Relaxed structures: Pm-3m PrMg(110) on P-3m1 La2O2Se(0001)

4 cells of PrMg(110) on 6 of La2O2Se(0001), with [001] along [11-20]; the film is strained by +4.2% and −4.3% in the plane and −0.5% along its normal. The learned potential PET-MAD placed the film on the substrate, for up to three pairs of terminations. DFT then relaxed up to 6 Å on each side of the interface, with the rest of the substrate held and the rest of the film rigid, and the same atoms of each slab alone.

The interface (36 La, 20 Mg, 36 O, 20 Pr and 18 Se atoms), relaxed in r2SCAN+rVV10:
130
Lattice="4.074 0 0 0 21.1692 0 0 0 46.08" pbc="T T F"
O 4.072 2.351 6.536
O 2.035 5.879 6.536
O 4.072 9.407 6.536
O 2.035 12.935 6.536
O 4.072 16.463 6.536
O 2.035 19.992 6.536
La 2.034 1.176 7.081
La 4.071 4.704 7.081
La 2.034 8.232 7.081
La 4.071 11.76 7.081
La 2.034 15.288 7.081
La 4.071 18.817 7.081
Se 4.073 0.003 9.161
Se 2.036 3.531 9.161
Se 4.073 7.059 9.161
Se 2.036 10.588 9.161
Se 4.073 14.116 9.161
Se 2.036 17.644 9.161
La 0 2.352 11.234
La 2.037 5.88 11.234
La 0 9.409 11.234
La 2.037 12.937 11.234
La 0 16.465 11.234
La 2.037 19.993 11.234
O 2.037 1.176 11.865
O 0 4.704 11.865
O 2.037 8.232 11.865
O 0 11.761 11.865
O 2.037 15.289 11.865
O 0 18.817 11.865
O 0 2.352 13.635
O 2.037 5.88 13.635
O 0 9.409 13.635
O 2.037 12.937 13.635
O 0 16.465 13.635
O 2.037 19.993 13.635
La 2.037 1.176 14.265
La 0 4.704 14.265
La 2.037 8.232 14.265
La 0 11.761 14.265
La 2.037 15.289 14.265
La 0 18.817 14.265
Se 0 0 16.326
Se 2.037 3.528 16.326
Se 0 7.056 16.326
Se 2.037 10.585 16.326
Se 0 14.113 16.326
Se 2.037 17.641 16.326
La 0 2.352 18.387
La 2.037 5.88 18.387
La 0 9.409 18.387
La 2.037 12.937 18.387
La 0 16.465 18.387
La 2.037 19.993 18.387
O 2.037 1.176 19.017
O 0 4.704 19.017
O 2.037 8.232 19.017
O 0 11.761 19.017
O 2.037 15.289 19.017
O 0 18.817 19.017
O 0 2.352 20.787
O 2.037 5.88 20.787
O 0 9.409 20.787
O 2.037 12.937 20.787
O 0 16.465 20.787
O 2.037 19.993 20.787
La 2.038 1.178 21.401
La 0 4.722 21.406
La 2.037 8.223 21.422
La 0 11.764 21.41
La 2.037 15.29 21.434
La 0.001 18.796 21.432
Se 2.037 3.651 23.444
Se 2.036 10.54 23.419
Se 0.003 21.132 23.434
Se 4.073 6.994 23.545
Se 4.074 14.137 23.48
Se 2.039 17.651 23.586
La 4.073 2.373 25.302
La 2.035 12.829 25.414
La 4.072 9.34 25.508
La 2.043 20.146 25.564
La 2.034 5.928 25.677
La 0.002 16.517 25.725
O 2.037 1.383 25.974
O 2.034 8.33 26.125
O 4.071 11.722 26.127
O 2.035 15.071 26.232
O 0.015 18.936 26.294
O 4.07 4.345 26.644
Pr 2.032 2.916 28.116
Mg 4.069 11.467 28.198
Mg 4.069 5.552 28.364
Pr 2.029 14.447 28.519
Pr 2.032 8.3 28.574
Pr 2.011 18.952 28.703
Mg 4.061 0.453 28.872
Mg 4.06 16.633 29.278
Mg 4.064 3.132 31.035
Pr 2.028 11.218 31.053
Pr 2.029 5.809 31.185
Mg 4.064 13.942 31.266
Mg 4.061 19.118 31.301
Pr 2.025 0.526 31.434
Mg 4.066 8.509 31.406
Pr 2.024 16.544 31.686
Mg 4.064 0.583 34.088
Pr 2.027 3.229 34.088
Mg 4.064 5.875 34.088
Pr 2.027 8.521 34.088
Mg 4.064 11.168 34.088
Pr 2.027 13.814 34.088
Mg 4.064 16.46 34.088
Pr 2.027 19.106 34.088
Pr 2.018 0.585 36.819
Pr 2.018 5.877 36.819
Pr 2.018 11.169 36.819
Pr 2.018 16.461 36.819
Mg 4.057 3.228 36.916
Mg 4.057 8.521 36.916
Mg 4.057 13.813 36.916
Mg 4.057 19.105 36.916
Mg 4.058 0.564 39.439
Mg 4.058 5.856 39.439
Mg 4.058 11.149 39.439
Mg 4.058 16.441 39.439
Pr 2.023 3.212 39.592
Pr 2.023 8.504 39.592
Pr 2.023 13.797 39.592
Pr 2.023 19.089 39.592

The strained slab of Pm-3m PrMg(110) alone (20 Mg and 20 Pr atoms), relaxed in r2SCAN+rVV10:
40
Lattice="4.074 0 0 0 21.1692 0 0 0 25.6" pbc="T T F"
Pr 2.028 3.039 7.33
Pr 2.027 8.327 7.331
Pr 2.027 13.62 7.337
Pr 2.027 18.918 7.334
Mg 4.064 0.395 7.458
Mg 4.063 5.684 7.456
Mg 4.063 10.973 7.458
Mg 4.064 16.27 7.455
Mg 4.063 3.045 9.993
Mg 4.063 8.339 9.994
Mg 4.063 13.63 9.997
Mg 4.063 18.922 9.996
Pr 2.024 0.4 10.125
Pr 2.023 5.692 10.125
Pr 2.025 10.986 10.126
Pr 2.026 16.276 10.122
Mg 4.066 0.414 12.807
Pr 2.029 3.06 12.807
Mg 4.066 5.706 12.807
Pr 2.029 8.353 12.807
Mg 4.066 10.999 12.807
Pr 2.029 13.645 12.807
Mg 4.066 16.291 12.807
Pr 2.029 18.937 12.807
Pr 2.019 0.416 15.538
Pr 2.019 5.708 15.538
Pr 2.019 11 15.538
Pr 2.019 16.293 15.538
Mg 4.059 3.059 15.635
Mg 4.059 8.352 15.635
Mg 4.059 13.644 15.635
Mg 4.059 18.936 15.635
Mg 4.06 0.395 18.158
Mg 4.06 5.688 18.158
Mg 4.06 10.98 18.158
Mg 4.06 16.272 18.158
Pr 2.025 3.043 18.311
Pr 2.025 8.335 18.311
Pr 2.025 13.628 18.311
Pr 2.025 18.92 18.311
